Relaxed structures from a DFT study of an O vacancy near the interface of Si2N2O on Si(001)

They can include metastable forms and reference structures, such as a clean host or a free molecule. Learned potentials proposed many of the starting structures, and made any amorphous part.

A periodic cell (H8N50O24Si161, charge +2), relaxed in r2SCAN:
243
Lattice="11.5491 0 0 0 11.5491 0 -0.0578 0.2343 28.0609" pbc="T T T"
N 11.311 0.217 0.161
N 3.484 3.325 0.378
Si 9.495 3.905 0.702
Si 6.539 11.475 0.657
Si 5.901 7.564 0.778
Si 1.365 0.33 0.876
Si 1.328 7.767 0.912
Si 9.69 0.093 0.968
Si 5.077 3.664 0.961
Si 10.44 7.802 0.982
Si 2.055 4.023 1.136
Si 5.973 9.593 2.049
Si 1.886 9.802 2.044
Si 5.796 1.774 2.142
Si 9.61 5.859 2.08
Si 9.517 2.06 2.249
Si 5.576 5.696 2.192
Si 9.747 9.669 2.251
Si 1.662 2.081 2.416
Si 1.905 5.978 2.37
Si 3.905 9.732 3.349
Si 7.635 5.801 3.443
Si 3.79 1.891 3.497
Si 7.621 1.973 3.595
Si 11.458 5.772 3.6
Si 7.772 9.605 3.552
Si 0.084 9.745 3.615
Si 11.35 2.028 3.742
Si 3.814 5.919 3.687
Si 3.822 3.869 4.877
Si 7.66 3.928 4.905
Si 7.679 7.692 4.91
Si 11.525 7.759 4.923
Si 3.858 7.886 4.916
Si 3.83 11.562 4.886
Si 7.691 11.561 4.914
Si 11.508 0.065 5.023
Si 11.47 3.941 5.054
Si 1.927 0.053 6.297
Si 1.921 3.881 6.278
Si 5.736 3.922 6.254
Si 9.534 3.921 6.339
Si 9.597 7.744 6.297
Si 1.918 7.778 6.272
Si 5.766 7.793 6.293
Si 5.753 11.599 6.259
Si 9.571 11.582 6.337
Si 5.755 1.995 7.618
Si 1.933 5.821 7.617
Si 5.732 5.834 7.637
Si 1.922 1.978 7.656
Si 9.577 1.982 7.672
Si 9.585 5.834 7.689
Si 1.897 9.685 7.663
Si 5.762 9.71 7.666
Si 9.576 9.666 7.69
Si 3.847 2.011 9.001
Si 7.654 1.997 9.019
Si 11.528 1.989 8.997
Si 0.005 5.79 8.983
Si 3.823 5.807 9.015
Si 7.647 5.82 9.026
Si 3.832 9.706 9.021
Si 11.527 9.683 9.024
Si 7.657 9.712 9.056
Si 0.005 7.716 10.32
Si 3.829 7.747 10.332
Si 3.838 0.11 10.369
Si 7.661 0.106 10.411
Si -0.005 3.89 10.395
Si 3.817 3.895 10.417
Si 7.661 3.895 10.415
Si 7.648 7.756 10.357
Si -0.016 11.633 10.367
Si 9.616 7.716 11.639
Si 9.616 0.098 11.733
Si 1.917 0.159 11.726
Si 5.727 7.712 11.711
Si 1.918 7.751 11.691
Si 5.731 0.12 11.779
Si 1.895 3.893 11.813
Si 5.735 3.873 11.795
Si 9.615 3.884 11.763
Si 9.626 9.645 12.947
Si 1.911 9.733 12.948
Si 5.703 9.666 12.989
Si 5.755 5.806 13.118
Si 9.576 5.85 13.058
Si 1.927 5.864 13.11
Si 9.656 1.978 13.179
Si 1.895 1.994 13.259
Si 5.723 2.001 13.255
Si 7.679 9.527 14.222
Si 3.774 9.688 14.344
Si 0.009 9.818 14.284
Si 11.5 5.984 14.39
Si 7.736 1.936 14.538
Si 3.853 5.799 14.513
Si 7.685 5.766 14.477
Si -0.027 2.039 14.694
Si 3.792 1.989 14.715
Si 7.655 11.364 15.593
Si 7.596 7.733 15.749
Si 3.787 7.796 15.726
Si -0.026 7.987 15.666
Si 0.005 4.186 15.849
Si 7.826 3.886 15.915
Si 3.805 11.441 15.902
Si 11.439 11.493 15.93
Si 3.817 4.005 16.091
Si 9.562 8.208 16.92
Si 5.847 10.692 16.909
Si 1.859 7.862 17.091
Si 5.651 8.17 17.093
Si 9.37 11.111 17.179
Si 5.905 3.687 17.253
Si 9.748 4.413 17.333
Si 1.806 4.648 17.337
Si 1.827 11.102 17.264
O 9.297 1.004 17.995
N 1.697 6.305 18.031
N 1.909 9.442 17.972
N 9.103 9.579 18.048
N 6.101 2.207 18.266
H 10.106 3.337 18.281
O 1.498 3.507 18.489
Si 9.774 6.57 18.487
O 5.333 7.274 18.467
N 1.938 0.661 18.595
N 6.33 4.709 18.646
Si 6.169 0.51 18.735
N 8.261 7.142 19.111
Si 1.737 2.206 19.42
Si 8.87 1.465 19.485
Si 6.666 3.27 19.518
Si 5.517 5.984 19.468
Si 8.302 8.842 19.49
N 4.871 11.219 19.602
Si 3.327 0.343 19.708
Si 1.133 6.553 19.7
N 11.033 7.035 19.65
Si 1.665 9.452 19.688
N 7.516 0.487 19.871
N 3.386 2.051 19.947
O 6.823 9.397 19.915
N 8.268 3.025 19.965
N 4.12 5.125 19.997
H 7.933 6.67 19.951
O 0.082 9.648 20.004
N 2.124 7.91 20.341
O 10.148 1.169 20.434
N 2.525 10.631 20.598
Si 4.133 3.402 20.661
Si 10.856 8.402 20.719
O 5.726 3.11 20.849
N 1.363 5.314 20.799
Si 5.53 10.022 20.753
N 0.827 2.483 20.935
O 6.247 6.477 20.906
N 9.237 8.786 20.943
Si 3.026 5.459 21.258
N 4.74 8.619 21.449
Si 7.514 0.351 21.591
Si 10.864 2.064 21.591
Si 8.46 3.28 21.685
O 10.074 3.5 21.779
Si 1.359 3.893 21.787
Si 3.099 8.13 21.81
N 3.076 3.86 21.879
N 6.047 11.153 21.986
H 7.72 4.456 22.12
Si 5.911 7.494 22.172
O -0.007 8.211 22.179
Si 2.428 10.777 22.275
N 8.741 10.993 22.325
N 8.057 1.784 22.487
N 3.133 6.574 22.516
Si 8.703 9.312 22.48
O 3.626 11.724 22.706
N 7.168 8.547 22.751
O 1.084 11.433 22.832
N 2.584 9.253 22.983
Si 5.141 0.33 23.216
N 10.765 1.428 23.217
Si 9.151 0.723 23.409
N 5.185 2.039 23.39
H 6.059 2.546 23.379
N 0.826 4.253 23.434
H 6.731 9.031 23.538
N 5.395 6.577 23.647
Si 11.091 8.063 23.732
O 7.924 6.069 23.836
Si 0.823 1.083 23.894
N 10.541 6.472 23.876
N 9.738 9.123 23.909
N 2.217 2.117 23.972
Si 3.799 5.999 24.035
Si 3.892 2.619 24.3
N 3.514 4.325 24.439
Si 11.319 5.086 24.403
Si 2.167 9.361 24.632
Si 1.908 3.677 24.662
Si 9.214 5.921 24.758
Si 6.591 6.163 24.774
N 0.857 8.215 24.842
N 5.397 11.361 24.818
H 1.757 10.696 24.934
N 8.504 11.56 24.895
N 9.87 4.329 24.981
H 5.171 10.426 25.134
O 6.525 4.618 25.331
Si 9.159 10.007 25.274
N 3.161 6.777 25.434
O 0.551 0.694 25.453
O 3.422 9.303 25.737
N 0.629 5.537 25.877
Si 1.466 6.985 25.879
N 4.13 2.093 25.975
O 7.989 9.13 26.024
Si 5.417 0.993 26.059
N 6.86 1.987 26.122
O 8.973 6.68 26.182
Si 8.243 0.99 26.343
N 9.782 1.734 26.316
N 1.638 3.254 26.331
O 10.351 10.473 26.302
Si 9.756 3.432 26.425
Si 7.613 7.582 26.4
Si 10.949 0.457 26.528
Si 6.869 3.654 26.612
Si 3.492 7.953 26.646
Si 2.937 2.437 27.139
Si 0.784 4.422 27.245
N 8.374 3.888 27.362
N 1.942 7.686 27.4
O 5.441 11.682 27.456
O 5.79 4.192 27.648
H 9.969 8.167 27.637
N 10.786 3.96 27.689
O 4.719 7.97 27.656
O 2.396 1.018 27.788
N 8.129 0.293 27.997
O 7.223 7.545 27.984

A periodic cell (H8N50O24Si161, charge +1, net moment 1 μB), relaxed in r2SCAN:
243
Lattice="11.5491 0 0 0 11.5491 0 -0.0578 0.2343 28.0609" pbc="T T T"
N 11.432 0.187 0.13
N 3.48 3.194 0.383
Si 5.949 7.709 0.739
Si 6.635 11.509 0.687
Si 9.474 4.019 0.822
Si 5.092 3.671 0.874
Si 1.368 7.599 0.918
Si 1.458 0.12 0.988
Si 9.825 0.058 0.953
Si 10.517 7.662 1.127
Si 2.087 3.915 1.193
Si 5.883 1.827 2.091
Si 5.657 5.737 2.077
Si 1.913 9.627 2.093
Si 5.986 9.655 2.076
Si 9.615 2.04 2.217
Si 9.803 9.628 2.222
Si 9.644 5.835 2.299
Si 1.712 1.963 2.446
Si 1.96 5.878 2.405
Si 3.937 9.725 3.384
Si 3.872 1.899 3.484
Si 7.62 5.808 3.508
Si 7.818 9.596 3.543
Si 7.7 1.991 3.566
Si 3.917 5.918 3.645
Si 0.101 9.65 3.645
Si -0.004 5.699 3.7
Si 11.399 1.991 3.765
Si 3.899 3.874 4.851
Si 7.701 3.912 4.913
Si 7.697 7.711 4.933
Si 3.91 7.867 4.911
Si 3.861 11.574 4.879
Si 7.732 11.569 4.882
Si 0.012 7.707 4.975
Si 11.534 11.564 5.012
Si 11.535 3.87 5.107
Si 5.793 11.595 6.243
Si 1.955 0.052 6.288
Si 2.001 3.875 6.28
Si 5.779 3.913 6.263
Si 9.618 7.723 6.321
Si 1.971 7.767 6.285
Si 5.792 7.799 6.318
Si 9.598 11.567 6.329
Si 9.573 3.914 6.351
Si 5.785 1.988 7.612
Si 1.978 5.81 7.619
Si 5.767 5.829 7.64
Si 1.964 1.976 7.651
Si 9.602 1.971 7.664
Si 9.609 5.818 7.705
Si 1.934 9.688 7.658
Si 5.785 9.724 7.67
Si 9.595 9.661 7.69
Si 0.009 1.999 8.984
Si 3.876 2.009 9
Si 7.681 1.998 9.013
Si 0.041 5.797 8.981
Si 3.855 5.814 9.02
Si 7.673 5.825 9.036
Si 0.006 9.69 9.015
Si 3.856 9.72 9.028
Si 7.679 9.719 9.059
Si 0.027 7.724 10.317
Si 3.848 7.757 10.333
Si 0.005 0.098 10.355
Si 3.857 0.128 10.377
Si 7.679 0.12 10.407
Si 0.017 3.897 10.392
Si 3.839 3.901 10.414
Si 7.681 3.896 10.413
Si 7.664 7.763 10.357
Si 9.633 7.738 11.63
Si 9.634 0.121 11.719
Si 1.927 0.179 11.721
Si 5.743 7.735 11.705
Si 1.935 7.772 11.691
Si 5.75 0.143 11.772
Si 1.912 3.909 11.81
Si 5.752 3.889 11.787
Si 9.634 3.903 11.758
Si 9.637 9.671 12.934
Si 1.914 9.76 12.949
Si 5.713 9.693 12.973
Si 5.765 5.827 13.106
Si 1.932 5.886 13.109
Si 9.589 5.873 13.053
Si 9.673 1.997 13.173
Si 1.902 2.014 13.259
Si 5.736 2.028 13.252
Si 7.679 9.565 14.193
Si 3.791 9.731 14.318
Si 0.003 9.862 14.268
Si 11.502 6.024 14.385
Si 7.748 1.967 14.52
Si 3.867 5.829 14.492
Si 7.69 5.79 14.465
Si 3.803 2.012 14.698
Si -0.021 2.072 14.688
Si 7.667 11.397 15.574
Si 3.79 7.841 15.691
Si 7.592 7.77 15.713
Si -0.023 8.041 15.657
Si -0.001 4.225 15.848
Si 7.831 3.909 15.911
Si 3.815 11.471 15.895
Si 11.44 11.53 15.936
Si 3.823 4.037 16.065
Si 9.54 8.266 16.88
Si 5.862 10.714 16.882
Si 1.871 7.929 17.045
Si 5.65 8.199 17.048
Si 5.897 3.691 17.223
Si 1.84 11.131 17.229
Si 9.359 11.17 17.156
Si 9.739 4.457 17.335
Si 1.817 4.691 17.286
O 9.247 1.04 18.023
N 1.708 6.367 17.974
N 1.928 9.492 17.983
N 9.082 9.637 18.026
N 6.055 2.215 18.273
H 10.066 3.404 18.323
O 1.529 3.534 18.442
Si 9.746 6.643 18.442
O 5.303 7.286 18.416
N 1.929 0.664 18.594
N 6.291 4.711 18.63
Si 6.14 0.514 18.718
N 8.249 7.215 19.104
Si 1.712 2.219 19.353
Si 5.48 5.999 19.408
Si 8.796 1.474 19.507
Si 6.593 3.283 19.522
Si 8.278 8.918 19.451
Si 1.114 6.666 19.592
N 11.024 7.164 19.578
N 4.832 11.23 19.57
Si 3.307 0.379 19.712
Si 1.687 9.535 19.691
N 7.453 0.498 19.913
H 7.895 6.733 19.925
N 3.336 2.076 19.972
N 8.188 3.031 19.997
N 4.089 5.153 19.992
O 6.789 9.42 19.955
O 0.117 9.76 20.052
N 2.111 7.976 20.322
O 10.044 1.156 20.491
Si 4.066 3.441 20.665
N 1.318 5.398 20.65
Si 10.854 8.495 20.678
Si 5.471 10.06 20.747
N 2.544 10.695 20.673
N 0.714 2.533 20.81
O 6.229 6.501 20.82
O 5.657 3.142 20.869
N 9.249 8.941 20.883
Si 2.952 5.516 21.195
N 4.699 8.64 21.45
Si 7.415 0.4 21.639
Si 10.795 2.112 21.559
Si 1.229 3.978 21.564
Si 8.37 3.303 21.706
O 9.987 3.538 21.769
N 2.933 3.911 21.828
Si 3.049 8.174 21.806
N 5.919 11.223 21.986
H 7.649 4.49 22.147
Si 5.909 7.507 22.079
O 11.49 8.188 22.153
Si 8.672 9.34 22.426
Si 2.385 10.82 22.352
N 8.595 11.027 22.448
N 7.981 1.822 22.549
N 3.041 6.601 22.488
N 7.185 8.498 22.675
O 1.052 11.544 22.858
N 2.487 9.261 23.004
O 3.528 11.712 23.007
N 10.699 1.514 23.201
N 0.648 4.354 23.164
Si 5.098 0.379 23.285
Si 9.126 0.776 23.445
H 5.836 2.67 23.436
N 5.005 2.093 23.461
N 5.389 6.486 23.487
Si 11.069 8.076 23.712
H 6.97 8.616 23.669
Si 0.68 1.133 23.945
Si 3.804 6.034 23.942
O 7.858 6.196 23.877
N 10.477 6.521 23.943
N 9.726 9.158 23.857
N 1.993 2.295 24.183
Si 1.82 3.984 24.343
Si 11.151 5.034 24.265
N 3.469 4.364 24.407
Si 3.74 2.615 24.462
Si 6.472 5.976 24.692
Si 2.074 9.296 24.669
Si 9.12 6.084 24.822
N 0.842 8.046 24.839
N 5.59 11.433 24.825
N 9.716 4.456 25.003
H 1.465 10.558 24.957
H 5.805 10.476 25.072
N 8.815 11.655 25.062
O 6.604 4.41 25.167
Si 8.957 9.959 25.18
O 0.303 0.568 25.423
N 3.223 6.779 25.365
O 7.494 9.118 25.474
N 0.917 5.091 25.604
Si 1.539 6.784 25.803
O 3.283 9.303 25.807
Si 5.508 1.004 26.108
N 4.064 1.99 26.056
N 6.967 1.99 26.225
O 8.79 6.837 26.208
Si 8.449 1.088 26.468
N 9.902 2.053 26.52
Si 9.658 3.73 26.523
Si 6.868 3.666 26.617
Si 3.485 7.917 26.639
O 9.503 9.387 26.635
Si 8.245 8.289 26.71
Si 11.489 1.394 26.772
N 1.214 2.607 26.914
Si 2.897 2.164 27.331
Si 0.779 4.229 27.341
N 1.946 7.443 27.373
N 8.284 4.085 27.472
O 5.636 4.209 27.462
O 5.554 11.655 27.469
O 4.747 7.97 27.609
N 10.705 4.413 27.685
H 10.08 7.595 27.805
N 8.255 0.298 28.022
O 2.615 0.668 27.95
O 7.351 8.05 28.013

A periodic cell (H8N50O24Si161, charge +1, net moment 1 μB), relaxed in r2SCAN:
243
Lattice="11.5491 0 0 0 11.5491 0 -0.0578 0.2343 28.0609" pbc="T T T"
N 11.463 0.241 0.169
N 3.478 3.184 0.405
Si 6.66 11.498 0.664
Si 9.485 4.035 0.788
Si 5.849 7.604 0.752
Si 9.834 0.038 0.896
Si 5.076 3.628 0.939
Si 1.253 7.606 0.875
Si 1.475 0.133 0.996
Si 10.393 7.734 0.987
Si 2.074 3.916 1.183
Si 6.011 9.609 2.035
Si 5.874 1.783 2.133
Si 5.575 5.697 2.15
Si 1.89 9.611 2.072
Si 9.61 2.035 2.182
Si 9.595 5.889 2.221
Si 9.791 9.641 2.215
Si 1.898 5.895 2.376
Si 1.717 1.972 2.459
Si 3.935 9.699 3.345
Si 3.861 1.887 3.509
Si 7.598 5.807 3.487
Si 7.813 9.604 3.533
Si 7.712 1.987 3.562
Si 0.088 9.658 3.631
Si 11.382 1.989 3.748
Si 11.477 5.724 3.657
Si 3.829 5.904 3.671
Si 3.859 3.863 4.875
Si 7.684 3.916 4.907
Si 7.685 7.709 4.92
Si 3.885 7.866 4.912
Si 3.851 11.542 4.872
Si 7.724 11.568 4.884
Si -0.009 7.712 4.962
Si 11.525 11.566 5.007
Si 11.5 3.886 5.076
Si 5.781 11.592 6.237
Si 1.956 3.869 6.281
Si 5.762 3.914 6.258
Si 9.555 3.911 6.344
Si 9.602 7.724 6.313
Si 1.946 7.769 6.281
Si 5.779 7.795 6.305
Si 1.945 11.591 6.283
Si 9.591 11.563 6.327
Si 1.941 1.967 7.649
Si 5.768 1.985 7.608
Si 1.958 5.811 7.616
Si 5.756 5.829 7.637
Si 9.591 1.967 7.662
Si 9.599 5.818 7.698
Si 1.916 9.684 7.66
Si 5.775 9.718 7.663
Si 9.586 9.658 7.689
Si -0.007 1.992 8.988
Si 3.86 2.01 8.995
Si 7.667 1.996 9.008
Si 0.027 5.794 8.981
Si 3.843 5.81 9.013
Si 7.663 5.82 9.031
Si -0.007 9.688 9.018
Si 3.845 9.717 9.021
Si 7.669 9.716 9.053
Si 0.017 7.721 10.317
Si 3.84 7.754 10.326
Si -0.007 0.092 10.361
Si 3.846 0.122 10.371
Si 7.67 0.115 10.403
Si 0.007 3.893 10.391
Si 3.829 3.899 10.412
Si 7.673 3.893 10.41
Si 7.659 7.76 10.351
Si 9.625 7.734 11.631
Si 9.623 0.117 11.723
Si 1.921 0.175 11.722
Si 5.738 7.729 11.701
Si 1.929 7.768 11.687
Si 5.742 0.14 11.769
Si 1.904 3.907 11.81
Si 5.745 3.885 11.788
Si 9.625 3.899 11.758
Si 9.629 9.665 12.935
Si 1.911 9.753 12.947
Si 5.71 9.687 12.97
Si 5.764 5.824 13.106
Si 1.93 5.884 13.107
Si 9.582 5.869 13.052
Si 9.665 1.995 13.176
Si 1.899 2.012 13.259
Si 5.733 2.021 13.252
Si 7.676 9.557 14.201
Si 3.788 9.723 14.32
Si 0 9.854 14.271
Si 11.499 6.022 14.384
Si 7.743 1.96 14.53
Si 3.865 5.829 14.495
Si 7.688 5.787 14.471
Si 3.801 2.012 14.703
Si -0.024 2.067 14.691
Si 7.662 11.387 15.582
Si 3.794 7.837 15.699
Si 7.59 7.765 15.726
Si -0.031 8.034 15.661
Si 0.001 4.223 15.843
Si 7.832 3.908 15.916
Si 3.816 11.464 15.891
Si 11.438 11.522 15.934
Si 3.831 4.039 16.069
Si 9.539 8.257 16.901
Si 5.857 10.714 16.897
Si 1.869 7.924 17.052
Si 5.651 8.197 17.07
Si 5.906 3.701 17.244
Si 1.84 11.119 17.232
Si 9.36 11.149 17.171
Si 9.746 4.452 17.336
Si 1.821 4.693 17.287
O 9.258 1.033 18.007
N 1.713 6.364 17.973
N 1.924 9.484 17.982
N 9.085 9.622 18.047
N 6.071 2.219 18.272
H 10.085 3.388 18.306
O 1.534 3.526 18.424
O 5.321 7.288 18.437
Si 9.756 6.63 18.461
N 1.939 0.657 18.582
N 6.314 4.719 18.647
Si 6.152 0.519 18.732
N 8.256 7.195 19.12
Si 1.724 2.212 19.342
Si 5.508 6.008 19.445
Si 8.819 1.467 19.499
Si 6.621 3.28 19.527
Si 8.286 8.898 19.493
Si 1.131 6.659 19.606
N 11.035 7.144 19.584
N 4.848 11.233 19.584
Si 3.317 0.372 19.711
Si 1.681 9.527 19.7
N 7.476 0.49 19.901
N 3.354 2.074 19.943
O 6.794 9.416 19.948
N 8.217 3.024 19.982
N 4.117 5.152 20
H 7.929 6.715 19.954
O 0.104 9.738 20.038
N 2.124 7.971 20.323
O 10.077 1.149 20.465
N 1.352 5.386 20.648
Si 4.089 3.431 20.655
Si 10.851 8.476 20.695
N 2.542 10.692 20.663
N 0.736 2.516 20.792
Si 5.494 10.063 20.764
O 5.678 3.126 20.864
O 6.233 6.522 20.869
N 9.24 8.884 20.932
Si 2.982 5.504 21.212
Si 1.26 3.954 21.548
N 4.705 8.658 21.465
Si 7.468 0.383 21.634
Si 10.817 2.093 21.556
Si 8.401 3.287 21.699
O 10.017 3.527 21.749
N 2.962 3.89 21.82
Si 3.059 8.171 21.817
N 5.966 11.223 21.99
H 7.67 4.473 22.121
Si 5.91 7.539 22.131
O -0.029 8.187 22.147
Si 2.412 10.815 22.35
N 8.664 11.021 22.413
N 8.013 1.809 22.534
N 3.08 6.594 22.497
Si 8.706 9.338 22.502
N 7.17 8.558 22.724
O 1.094 11.561 22.848
N 2.49 9.259 23.007
O 3.576 11.7 22.972
N 0.686 4.309 23.137
N 10.725 1.505 23.193
Si 5.137 0.382 23.283
H 5.865 2.673 23.42
Si 9.144 0.748 23.463
N 5.034 2.097 23.463
N 5.393 6.593 23.576
H 6.848 8.855 23.646
Si 11.061 8.032 23.699
O 7.878 6.11 23.78
N 10.503 6.446 23.831
Si 0.709 1.139 23.938
N 9.746 9.114 23.905
Si 3.828 6.049 23.978
N 2.037 2.288 24.177
Si 11.172 4.978 24.216
Si 1.853 3.972 24.324
N 3.497 4.37 24.394
Si 3.769 2.624 24.461
Si 9.155 6.019 24.718
Si 6.555 6.175 24.736
Si 2.003 9.27 24.657
N 0.854 7.957 24.783
N 5.608 11.45 24.832
H 1.301 10.483 24.93
N 9.742 4.393 24.951
N 8.778 11.641 25.032
H 5.934 10.528 25.088
O 6.522 4.635 25.307
O 0.349 0.585 25.413
N 3.224 6.754 25.415
Si 9.226 9.945 25.403
N 0.927 5.047 25.575
O 7.718 9.184 25.727
Si 1.518 6.738 25.785
O 3.195 9.305 25.815
Si 5.538 1.049 26.094
N 4.086 2.013 26.06
O 8.905 6.815 26.103
N 6.988 2.054 26.185
Si 7.498 7.675 26.292
Si 8.46 1.083 26.413
N 9.92 2.04 26.524
Si 9.677 3.716 26.495
Si 6.872 3.722 26.635
O 10.202 9.885 26.602
Si 3.384 7.932 26.666
Si -0.047 1.372 26.765
N 1.236 2.591 26.914
Si 2.911 2.16 27.331
Si 0.792 4.208 27.315
N 8.312 4.109 27.449
N 1.851 7.42 27.358
O 5.568 11.709 27.462
O 5.674 4.189 27.569
N 10.723 4.41 27.661
H 9.882 7.905 27.665
O 4.571 8.018 27.719
O 7.123 7.647 27.875
N 8.248 0.329 28.005
O 2.646 0.671 27.974

A periodic cell (H8N50O24Si161), relaxed in r2SCAN:
243
Lattice="11.5491 0 0 0 11.5491 0 -0.0578 0.2343 28.0609" pbc="T T T"
N 11.471 0.174 0.138
N 3.524 3.199 0.392
Si 6.66 0.014 0.677
Si 5.92 7.772 0.702
Si 5.132 3.707 0.834
Si 9.849 0.072 0.939
Si 9.561 4.022 0.918
Si 1.339 7.602 0.911
Si 1.493 0.123 0.991
Si 10.482 7.646 1.072
Si 2.13 3.922 1.197
Si 5.665 5.779 2.044
Si 5.925 1.872 2.084
Si 1.916 9.623 2.093
Si 5.986 9.697 2.061
Si 9.799 9.623 2.187
Si 9.673 2.029 2.253
Si 9.672 5.859 2.344
Si 1.75 1.97 2.45
Si 1.966 5.89 2.405
Si 3.944 9.734 3.382
Si 3.91 1.914 3.478
Si 7.621 5.828 3.5
Si 7.822 9.61 3.524
Si 7.733 2.004 3.57
Si 3.932 5.932 3.631
Si 0.094 9.648 3.629
Si 0.021 5.717 3.727
Si 11.448 1.983 3.788
Si 3.917 3.887 4.845
Si 7.714 3.928 4.911
Si 7.704 7.728 4.926
Si 3.927 7.875 4.91
Si 3.878 11.585 4.874
Si 7.745 11.576 4.878
Si 0.03 7.722 4.987
Si 0.003 11.552 5.017
Si 0.004 3.874 5.117
Si 5.807 11.596 6.243
Si 2.021 3.879 6.284
Si 5.793 3.917 6.263
Si 9.626 7.73 6.32
Si 1.991 7.776 6.292
Si 5.806 7.805 6.321
Si 1.974 11.597 6.289
Si 9.61 11.57 6.329
Si 9.585 3.921 6.352
Si 5.795 1.989 7.613
Si 1.991 5.814 7.621
Si 5.78 5.831 7.642
Si 1.975 1.976 7.651
Si 9.61 1.974 7.666
Si 9.619 5.823 7.706
Si 1.955 9.692 7.668
Si 5.798 9.727 7.675
Si 9.605 9.665 7.694
Si 0.018 1.997 8.986
Si 3.885 2.004 9.004
Si 7.688 1.996 9.018
Si 0.052 5.796 8.983
Si 3.867 5.811 9.022
Si 7.683 5.823 9.041
Si 0.019 9.689 9.016
Si 3.872 9.719 9.04
Si 7.691 9.718 9.066
Si 0.036 7.721 10.318
Si 3.86 7.75 10.337
Si 0.012 0.095 10.361
Si 3.867 0.124 10.388
Si 7.687 0.117 10.416
Si 0.024 3.894 10.395
Si 3.846 3.896 10.418
Si 7.688 3.893 10.421
Si 7.673 7.76 10.363
Si 9.643 7.73 11.634
Si 9.642 0.113 11.729
Si 1.933 0.17 11.731
Si 5.75 7.725 11.712
Si 1.944 7.764 11.691
Si 5.758 0.135 11.785
Si 1.919 3.901 11.816
Si 5.756 3.88 11.797
Si 9.641 3.896 11.766
Si 9.642 9.659 12.942
Si 1.922 9.745 12.954
Si 5.713 9.68 12.982
Si 5.768 5.818 13.117
Si 1.937 5.88 13.111
Si 9.597 5.865 13.061
Si 9.678 1.989 13.185
Si 1.905 2.005 13.269
Si 5.74 2.018 13.266
Si 7.68 9.539 14.196
Si 3.792 9.719 14.333
Si 0.012 9.841 14.275
Si 11.511 6.016 14.394
Si 7.752 1.951 14.535
Si 3.864 5.827 14.501
Si 7.696 5.769 14.472
Si 3.804 2 14.714
Si -0.017 2.063 14.703
Si 7.662 11.369 15.572
Si 7.586 7.745 15.723
Si 3.781 7.832 15.713
Si -0.026 8.027 15.675
Si 7.833 3.894 15.927
Si 0.003 4.223 15.861
Si 3.81 11.453 15.914
Si 11.45 11.508 15.937
Si 3.815 4.035 16.069
Si 9.531 8.226 16.898
Si 5.859 10.68 16.885
Si 1.862 7.927 17.076
Si 5.646 8.165 17.072
Si 9.364 11.111 17.135
Si 5.883 3.684 17.224
Si 1.818 4.692 17.309
Si 1.834 11.124 17.264
Si 9.745 4.439 17.352
O 9.274 0.979 17.991
N 1.711 6.364 17.995
N 1.905 9.488 18.021
N 9.074 9.602 18.027
N 6.026 2.183 18.233
H 10.112 3.364 18.299
O 5.302 7.251 18.433
O 1.544 3.531 18.456
Si 9.749 6.623 18.479
N 1.926 0.669 18.614
N 6.278 4.687 18.642
Si 6.126 0.487 18.708
N 8.254 7.199 19.139
Si 1.715 2.225 19.39
Si 8.813 1.401 19.47
Si 6.592 3.232 19.488
Si 5.489 5.979 19.459
Si 8.267 8.908 19.478
Si 1.127 6.666 19.625
N 11.029 7.156 19.594
N 4.822 11.208 19.562
Si 3.306 0.373 19.733
Si 1.689 9.523 19.743
N 7.453 0.452 19.886
N 8.211 2.959 19.866
N 3.329 2.064 20.013
H 7.898 6.726 19.966
O 6.773 9.398 19.974
N 4.109 5.126 20.054
O 0.128 9.728 20.145
N 2.128 7.964 20.346
O 10.069 1.127 20.461
Si 4.073 3.417 20.725
N 1.34 5.404 20.678
Si 10.834 8.459 20.733
N 2.551 10.699 20.702
N 0.714 2.553 20.827
O 5.666 3.059 20.831
Si 5.459 10.052 20.774
O 6.222 6.522 20.854
N 9.241 8.967 20.896
Si 2.97 5.507 21.254
Si 10.785 2.112 21.533
N 4.7 8.651 21.518
Si 7.393 0.424 21.622
Si 8.376 3.315 21.557
Si 1.204 4.001 21.612
O 9.985 3.548 21.686
H 7.64 4.544 21.677
Si 3.051 8.16 21.847
N 2.914 3.9 21.869
N 5.894 11.258 21.975
Si 5.919 7.497 22.172
O 11.399 8.057 22.205
Si 8.659 9.371 22.445
Si 2.37 10.809 22.384
N 7.988 1.868 22.472
N 3.072 6.599 22.537
N 8.561 11.062 22.456
N 7.217 8.481 22.725
O 1.069 11.615 22.845
N 2.377 9.234 22.994
O 3.537 11.579 23.139
N 10.683 1.546 23.182
N 0.595 4.431 23.2
Si 5.09 0.409 23.297
H 5.633 2.837 23.282
Si 9.104 0.831 23.423
N 4.898 2.106 23.395
O 7.913 5.775 23.385
N 5.478 6.482 23.568
Si 6.474 4.957 23.71
H 7.035 8.542 23.73
Si 10.938 7.993 23.77
Si 0.662 1.182 23.939
N 9.717 9.219 23.86
Si 3.886 6.066 24.002
N 10.266 6.498 24.077
N 1.946 2.353 24.198
Si 11.054 5.071 24.33
Si 3.694 2.644 24.447
Si 1.788 4.049 24.357
N 3.447 4.398 24.443
Si 1.933 9.263 24.648
Si 8.762 5.864 24.744
N 0.769 7.965 24.838
N 5.692 11.548 24.82
H 1.206 10.467 24.899
N 9.681 4.375 25.069
H 5.98 10.609 25.068
N 8.834 11.733 25.062
Si 8.941 10.027 25.17
O 0.301 0.608 25.419
O 7.076 4.838 25.395
N 3.216 6.817 25.389
O 7.422 9.289 25.441
N 0.899 5.095 25.647
Si 1.524 6.772 25.815
O 3.134 9.359 25.799
N 4.071 2.025 26.038
O 8.45 6.881 25.98
Si 5.564 1.124 26.088
N 7.02 2.129 26.216
Si 8.472 1.162 26.468
N 9.943 2.073 26.613
Si 9.698 3.751 26.619
Si 3.429 7.986 26.63
Si 8.125 8.319 26.593
O 9.449 9.351 26.598
Si 6.989 3.813 26.667
Si -0.028 1.405 26.791
N 1.248 2.609 26.95
Si 2.931 2.172 27.331
Si 0.823 4.239 27.353
O 5.651 4.256 27.411
N 1.917 7.458 27.382
O 5.594 11.769 27.453
N 8.352 4.091 27.637
O 4.692 8.08 27.602
N 10.767 4.436 27.761
H 10.001 7.512 27.768
N 8.271 0.342 28.018
O 2.658 0.676 27.966
O 7.296 8.117 27.955
